Relaxed structures from a DFT study of these cases:
- the reaction Hf* + F* + CH3COOH(g) → Hf(CH3COO)* + HF(g) at a top Hf atom (originally bonded to 6 F) on HfF4(100)
- the reaction Hf(CH3COO)* + 3 F* → Hf vacancy + HfF3(CH3COO)(g) at a top Hf atom (originally bonded to 6 F) on HfF4(100)
- the reaction Hf* + 4 F* → Hf vacancy + HfF4(g) at a top Hf atom (originally bonded to 6 F) on HfF4(100)
- the reaction Hf* + 4 F* + CH3COOH(g) → Hf vacancy + HfF3(CH3COO)(g) + HF(g) at a top Hf atom (originally bonded to 6 F) on HfF4(100)
- the etch reaction HfF4(s) + CH3COOH(g) → HfF3(CH3COO)(g) + HF(g) of bulk HfF4 (C2/c)
- a top Hf atom (originally bonded to 6 F) carrying 1 CH3COO (the surface has 1 F fewer) on HfF4(100)

They can include metastable forms and reference structures, such as a clean host or a free molecule. Learned potentials proposed many of the starting structures, and made any amorphous part.

A slab (2 C, 127 F, 3 H, 32 Hf and 2 O atoms), relaxed in r2SCAN+rVV10 with the first 54 atoms held:
166
Lattice="12.5099 0 0 -3.1301 12.1119 0 0 0 32.5" pbc="T T F"
F 6.862 3.337 6
F -0.847 4.198 6.009
F -0.958 9.393 6
F 3.844 10.254 6.009
F 12.185 1.041 6.611
F 3.534 3.062 6.595
F 4.365 7.097 6.611
F 8.224 9.118 6.595
F 9.27 5.714 6.898
F 1.45 11.769 6.898
F 7.005 0.626 7.086
F -0.815 6.682 7.086
F 9.272 3.13 7.294
F 1.452 9.186 7.294
Hf 7.364 2.529 7.61
Hf 10.753 4.718 7.566
Hf -0.456 8.585 7.61
Hf 2.933 10.774 7.566
F 1.586 2.205 8.095
F 6.276 8.261 8.095
F 4.196 5.037 8.199
F 8.885 11.093 8.199
F 5.468 2.561 8.308
F 10.158 8.617 8.308
F 11.482 2.902 8.389
F 3.661 8.958 8.389
Hf -0.117 1.059 8.47
Hf 3.429 3.119 8.461
Hf 4.573 7.115 8.47
Hf 8.118 9.175 8.461
F 7.421 4.031 8.985
F -0.319 5.206 9.028
F -0.399 10.087 8.985
F 4.371 11.262 9.028
F 1.973 4.347 9.243
F 6.662 10.404 9.243
F 10.512 0.708 9.254
F 3.602 1.217 9.28
F 8.157 1.512 9.276
F 6.129 6.044 9.302
F 2.691 6.764 9.254
F 8.292 7.274 9.28
F 0.337 7.568 9.277
F -1.691 12.1 9.302
F 9.638 5.04 9.384
F 1.818 11.096 9.384
F 0.243 1.979 10.409
F 4.248 3.604 10.396
Hf 7.881 5.522 10.368
Hf 1.084 5.927 10.354
F 4.932 8.034 10.41
F 8.938 9.661 10.396
Hf 0.06 11.578 10.368
Hf 5.774 11.983 10.354
F 7.156 0.307 11.411
F 0.604 4.199 11.443
F 6.29 4.601 11.404
F 2.77 5.397 11.419
F -0.656 6.365 11.422
F -1.544 10.655 11.413
F 7.463 11.458 11.433
F 4.663 0.397 11.499
F 2.285 0.917 11.52
F 9.438 1.515 11.511
F 8.663 3.915 11.471
F 9.363 6.441 11.505
F 6.982 6.988 11.504
F 1.625 7.574 11.515
F 0.831 9.971 11.463
F 5.3 10.263 11.471
Hf 0.918 2.275 12.334
Hf 4.386 4.428 12.306
F 4.687 6.446 12.324
Hf 5.604 8.326 12.331
Hf 9.074 10.481 12.318
F -0.002 0.387 12.363
F 2.787 3.08 12.353
F 7.471 9.145 12.365
F 5.171 2.569 12.721
F 11.426 2.561 12.717
F 3.615 8.637 12.734
F 9.856 8.624 12.744
Hf 5.954 0.714 13.106
F 7.558 2.056 13.1
Hf 9.437 2.867 13.123
F 10.356 4.744 13.073
Hf 10.661 6.763 13.123
F -0.267 8.124 13.105
Hf 1.609 8.923 13.127
F 2.504 10.812 13.059
F 0.903 3.631 13.915
F 5.718 4.755 13.896
F -2.128 10.816 13.924
F 4.46 11.812 13.936
F 4.022 0.52 13.994
F 9.724 0.963 14.009
F 1.626 1.226 14.027
F 8.11 4.169 14.033
F 3.197 4.895 13.972
F -0.215 5.8 13.971
F 8.733 6.561 13.974
F 1.931 7.034 14.017
F 6.307 7.258 13.981
F 5.62 9.645 13.989
F 0.248 10.242 14.013
F 7.86 10.919 14.033
F 6.071 1.456 15.029
F 2.321 9.275 15.038
F 10.202 3.186 15.05
Hf 1.464 5.266 15.093
Hf 7.162 5.69 15.072
F -1.742 7.515 15.071
Hf 6.094 11.336 15.075
Hf -0.667 11.742 15.09
F 2.296 3.626 16.032
F 8.279 0.761 16.147
F -0.164 4.437 16.142
F 5.404 6.032 16.111
F -2.453 12.108 16.107
F 6.743 3.929 16.179
F 8.906 5.235 16.217
F 0.552 6.855 16.176
F -1.134 9.959 16.207
F 4.497 10.462 16.178
F 1.06 11.259 16.201
F 7.53 7.304 16.252
F 6.923 9.844 16.318
F 10.585 0.11 16.393
F 2.822 1.156 16.434
F 2.83 6.007 16.435
Hf 6.85 2.022 16.97
Hf 10.462 4.121 16.966
Hf -0.896 8.05 16.992
Hf 2.622 10.155 16.993
F 4.86 2.465 17.093
F 3.431 8.261 17.103
F 11.539 2.325 17.192
F 8.786 2.892 17.217
F 6.165 0.09 17.329
F -1.575 6.107 17.338
F 9.581 8.353 17.256
F 0.919 9.016 17.319
Hf 12.026 0.46 17.796
Hf 2.87 2.69 17.882
Hf 4.318 6.522 17.851
F 5.691 8.111 17.886
Hf 7.661 8.706 17.877
F 8.853 10.571 17.978
F 3.846 4.514 18.141
F 1.277 1.153 18.396
F 1.378 3.715 18.497
F 6.873 2.204 18.842
F 10.431 4.071 18.846
O 6.017 5.735 18.832
O 7.896 6.933 18.918
F -0.93 8.167 18.87
F 2.8 10.128 18.858
C 7.165 5.967 19.312
F 11.025 0.624 19.374
F 3.606 1.974 19.461
F 3.442 6.91 19.466
F 7.161 9.503 19.513
H 7.299 4.072 20.266
C 7.683 5.083 20.386
H 8.768 5.102 20.416
H 7.3 5.477 21.334

A slab (2 C, 127 F, 3 H, 32 Hf and 2 O atoms), relaxed in r2SCAN+rVV10 with the first 54 atoms held:
166
Lattice="12.5099 0 0 -3.1301 12.1119 0 0 0 32.5" pbc="T T F"
F 6.862 3.337 6
F -0.847 4.198 6.009
F -0.958 9.393 6
F 3.844 10.254 6.009
F 12.185 1.041 6.611
F 3.534 3.062 6.595
F 4.365 7.097 6.611
F 8.224 9.118 6.595
F 9.27 5.714 6.898
F 1.45 11.769 6.898
F 7.005 0.626 7.086
F -0.815 6.682 7.086
F 9.272 3.13 7.294
F 1.452 9.186 7.294
Hf 7.364 2.529 7.61
Hf 10.753 4.718 7.566
Hf -0.456 8.585 7.61
Hf 2.933 10.774 7.566
F 1.586 2.205 8.095
F 6.276 8.261 8.095
F 4.196 5.037 8.199
F 8.885 11.093 8.199
F 5.468 2.561 8.308
F 10.158 8.617 8.308
F 11.482 2.902 8.389
F 3.661 8.958 8.389
Hf -0.117 1.059 8.47
Hf 3.429 3.119 8.461
Hf 4.573 7.115 8.47
Hf 8.118 9.175 8.461
F 7.421 4.031 8.985
F -0.319 5.206 9.028
F -0.399 10.087 8.985
F 4.371 11.262 9.028
F 1.973 4.347 9.243
F 6.662 10.404 9.243
F 10.512 0.708 9.254
F 3.602 1.217 9.28
F 8.157 1.512 9.276
F 6.129 6.044 9.302
F 2.691 6.764 9.254
F 8.292 7.274 9.28
F 0.337 7.568 9.277
F -1.691 12.1 9.302
F 9.638 5.04 9.384
F 1.818 11.096 9.384
F 0.243 1.979 10.409
F 4.248 3.604 10.396
Hf 7.881 5.522 10.368
Hf 1.084 5.927 10.354
F 4.932 8.034 10.41
F 8.938 9.661 10.396
Hf 0.06 11.578 10.368
Hf 5.774 11.983 10.354
F 7.155 0.322 11.411
F 6.288 4.599 11.418
F 2.78 5.403 11.412
F -0.669 6.36 11.406
F -1.536 10.648 11.406
F 7.467 11.457 11.416
F 4.669 0.399 11.497
F 2.285 0.91 11.524
F 9.43 1.51 11.527
F 8.664 3.909 11.458
F 0.61 4.205 11.458
F 9.349 6.446 11.509
F 6.976 6.977 11.524
F 1.619 7.578 11.504
F 0.841 9.983 11.477
F 5.297 10.262 11.455
F 0.001 0.389 12.345
Hf 0.915 2.271 12.335
F 2.783 3.073 12.339
Hf 4.384 4.426 12.309
F 4.688 6.447 12.347
Hf 5.603 8.326 12.335
Hf 9.077 10.483 12.307
F 7.47 9.141 12.363
F 11.424 2.575 12.714
F 3.605 8.638 12.703
F 9.849 8.628 12.739
F 5.167 2.574 12.755
Hf 5.96 0.709 13.111
F 7.552 2.072 13.138
Hf 9.431 2.873 13.128
F 10.341 4.755 13.073
Hf 10.655 6.771 13.111
F -0.273 8.13 13.065
Hf 1.612 8.921 13.127
F 2.508 10.813 13.089
F 0.907 3.605 13.943
F 5.685 4.777 13.936
F 3.163 4.874 13.948
F -0.212 5.784 13.928
F 5.594 9.661 13.941
F -2.104 10.815 13.913
F 4.497 11.829 13.898
F 3.995 0.507 13.963
F 9.757 0.985 14.023
F 1.601 1.218 14.034
F 8.091 4.221 13.984
F 8.726 6.594 14.012
F 1.904 7.04 13.987
F 6.284 7.266 14.045
F 7.879 10.964 13.975
F 0.274 10.205 14.067
F -1.706 7.517 15.039
F 2.399 9.253 15.049
F 6.049 1.373 15.058
F 10.163 3.205 15.055
Hf 1.435 5.273 15.07
Hf 7.159 5.689 15.093
Hf 6.125 11.329 15.061
Hf -0.666 11.742 15.088
F 8.303 0.79 16.121
F 2.294 3.719 16.13
F 6.778 3.864 16.126
F -0.183 4.432 16.142
F 7.026 9.75 16.055
F 4.524 10.514 16.146
F -2.45 12.081 16.142
F 8.895 5.21 16.221
F 2.919 6.123 16.218
F 0.528 6.82 16.162
F -1.088 9.996 16.224
F 1.105 11.302 16.191
F 5.436 5.937 16.275
F 2.818 1.187 16.402
F 7.532 7.25 16.377
F 10.569 0.036 16.46
Hf 6.88 2.003 16.981
Hf 10.462 4.115 16.987
Hf -0.918 8.062 16.98
Hf 2.647 10.181 16.965
F 11.527 2.289 17.146
F 4.872 2.457 17.083
F 3.742 8.388 17.143
F 9.58 8.461 17.112
F 0.97 8.986 17.204
F 8.804 2.887 17.279
F 10.895 6.13 17.341
F 6.208 0.065 17.394
Hf 12.021 0.447 17.826
Hf 4.15 6.527 17.822
Hf 2.912 2.665 17.898
Hf 7.599 8.745 17.87
F 8.814 10.571 18.132
F 3.993 4.533 18.175
F 5.938 7.429 18.275
F 1.289 1.206 18.363
F 6.324 10.001 18.541
O 2.162 6.722 18.633
F 1.544 3.758 18.652
F 6.85 2.218 18.842
F 2.68 10.039 18.846
F 10.565 4.049 18.857
F -0.897 8.234 18.853
F 3.676 1.918 19.446
F 11.14 0.741 19.453
F 8.312 8.022 19.454
C 2.636 6.902 19.803
O 3.916 6.811 19.904
H 1.486 8.288 20.837
H 0.86 6.647 20.906
C 1.773 7.239 20.949
H 2.302 7.104 21.887

A slab (2 C, 127 F, 3 H, 32 Hf and 2 O atoms), relaxed in r2SCAN+rVV10 with the first 54 atoms held:
166
Lattice="12.5099 0 0 -3.1301 12.1119 0 0 0 32.5" pbc="T T F"
F 6.862 3.337 6
F -0.847 4.198 6.009
F -0.958 9.393 6
F 3.844 10.254 6.009
F 12.185 1.041 6.611
F 3.534 3.062 6.595
F 4.365 7.097 6.611
F 8.224 9.118 6.595
F 9.27 5.714 6.898
F 1.45 11.769 6.898
F 7.005 0.626 7.086
F -0.815 6.682 7.086
F 9.272 3.13 7.294
F 1.452 9.186 7.294
Hf 7.364 2.529 7.61
Hf 10.753 4.718 7.566
Hf -0.456 8.585 7.61
Hf 2.933 10.774 7.566
F 1.586 2.205 8.095
F 6.276 8.261 8.095
F 4.196 5.037 8.199
F 8.885 11.093 8.199
F 5.468 2.561 8.308
F 10.158 8.617 8.308
F 11.482 2.902 8.389
F 3.661 8.958 8.389
Hf -0.117 1.059 8.47
Hf 3.429 3.119 8.461
Hf 4.573 7.115 8.47
Hf 8.118 9.175 8.461
F 7.421 4.031 8.985
F -0.319 5.206 9.028
F -0.399 10.087 8.985
F 4.371 11.262 9.028
F 1.973 4.347 9.243
F 6.662 10.404 9.243
F 10.512 0.708 9.254
F 3.602 1.217 9.28
F 8.157 1.512 9.276
F 6.129 6.044 9.302
F 2.691 6.764 9.254
F 8.292 7.274 9.28
F 0.337 7.568 9.277
F -1.691 12.1 9.302
F 9.638 5.04 9.384
F 1.818 11.096 9.384
F 0.243 1.979 10.409
F 4.248 3.604 10.396
Hf 7.881 5.522 10.368
Hf 1.084 5.927 10.354
F 4.932 8.034 10.41
F 8.938 9.661 10.396
Hf 0.06 11.578 10.368
Hf 5.774 11.983 10.354
F 7.157 0.316 11.412
F 6.285 4.601 11.413
F 2.781 5.399 11.418
F -0.666 6.358 11.412
F 0.835 9.961 11.449
F -1.535 10.659 11.414
F 7.468 11.455 11.411
F 4.664 0.407 11.489
F 2.289 0.927 11.516
F 9.434 1.512 11.524
F 8.665 3.914 11.467
F 0.611 4.203 11.455
F 9.35 6.438 11.516
F 6.977 6.979 11.523
F 1.622 7.556 11.524
F 5.299 10.259 11.452
F 0.003 0.39 12.341
Hf 0.915 2.275 12.335
Hf 4.387 4.431 12.316
Hf 5.603 8.327 12.333
Hf 9.074 10.482 12.307
F 2.785 3.087 12.368
F 4.691 6.45 12.352
F 7.471 9.138 12.372
F 5.169 2.579 12.739
F 11.424 2.571 12.721
F 3.602 8.627 12.703
F 9.862 8.622 12.728
F 2.508 10.813 13.024
Hf 5.951 0.713 13.1
F 7.55 2.069 13.114
Hf 9.429 2.874 13.132
F 10.349 4.754 13.086
Hf 10.662 6.765 13.118
F -0.26 8.116 13.086
Hf 1.611 8.926 13.118
F 0.908 3.615 13.945
F 5.704 4.781 13.928
F 5.567 9.672 13.929
F -2.139 10.807 13.92
F 4.447 11.827 13.942
F 4.016 0.514 13.974
F 9.723 0.981 14.022
F 1.613 1.216 14.019
F 8.096 4.208 14.012
F 3.184 4.905 13.99
F -0.192 5.785 13.952
F 8.724 6.6 14.015
F 0.249 10.241 13.992
F 7.854 10.98 13.958
F 1.934 7.051 14.067
F 6.294 7.284 14.051
F 6.056 1.446 15.035
F -1.7 7.498 15.04
F 2.352 9.321 15.008
F 10.181 3.194 15.055
Hf 1.45 5.258 15.106
Hf 7.164 5.708 15.106
Hf 6.106 11.323 15.059
Hf -0.677 11.733 15.074
F 7.03 9.717 15.993
F 8.298 0.783 16.13
F 2.317 3.618 16.075
F -2.459 12.099 16.117
F 6.761 3.911 16.161
F -0.16 4.415 16.169
F 8.92 5.213 16.202
F 5.392 5.965 16.221
F 0.542 6.826 16.196
F -1.093 9.975 16.183
F 4.542 10.489 16.189
F 1.079 11.276 16.179
F 2.826 1.143 16.398
F 7.442 12.11 16.446
F 2.816 5.937 16.525
F 7.502 7.205 16.46
Hf 6.865 2.016 16.943
Hf 10.462 4.11 16.988
Hf -0.924 8.062 16.98
F 3.55 8.314 16.958
F 9.56 8.429 17.045
Hf 2.635 10.177 16.96
F 4.847 2.484 17.051
F 11.492 2.274 17.158
F 6.176 0.095 17.345
F 8.782 2.889 17.255
F 10.912 6.12 17.346
F 0.951 8.996 17.27
Hf 12.004 0.422 17.825
Hf 7.656 8.857 17.838
Hf 2.876 2.62 17.876
Hf 4.248 6.613 17.853
F 5.758 7.965 18.081
F 9.048 10.552 18.1
F 1.253 1.204 18.344
O 4.033 4.399 18.528
F 6.623 10.333 18.514
F 1.489 3.74 18.562
F 6.803 2.264 18.814
F -1 8.267 18.841
F 2.828 10.063 18.821
F 10.506 4.04 18.859
F 3.616 1.673 19.344
O 5.585 5.692 19.274
F 3.034 6.938 19.255
F 8.18 7.957 19.405
F 11.163 0.695 19.474
C 4.919 4.64 19.458
H 5.214 2.778 20.424
C 5.057 3.824 20.674
H 4.113 3.886 21.224
H 5.873 4.213 21.276

A molecule (2 C, 3 F, 3 H, 1 Hf and 2 O atoms), relaxed in r2SCAN+rVV10:
11
pbc="F F F"
Hf 0.262 -1.629 1.025
F 1.172 -2.924 -0.002
F -1.291 -2.559 1.587
F 1.125 -1.236 2.656
O -1.03 -0.192 0.089
C -0.04 0.505 -0.339
C -0.273 1.751 -1.111
O 1.125 0.09 -0.058
H 0.649 2.105 -1.561
H -0.657 2.51 -0.425
H -1.043 1.579 -1.862
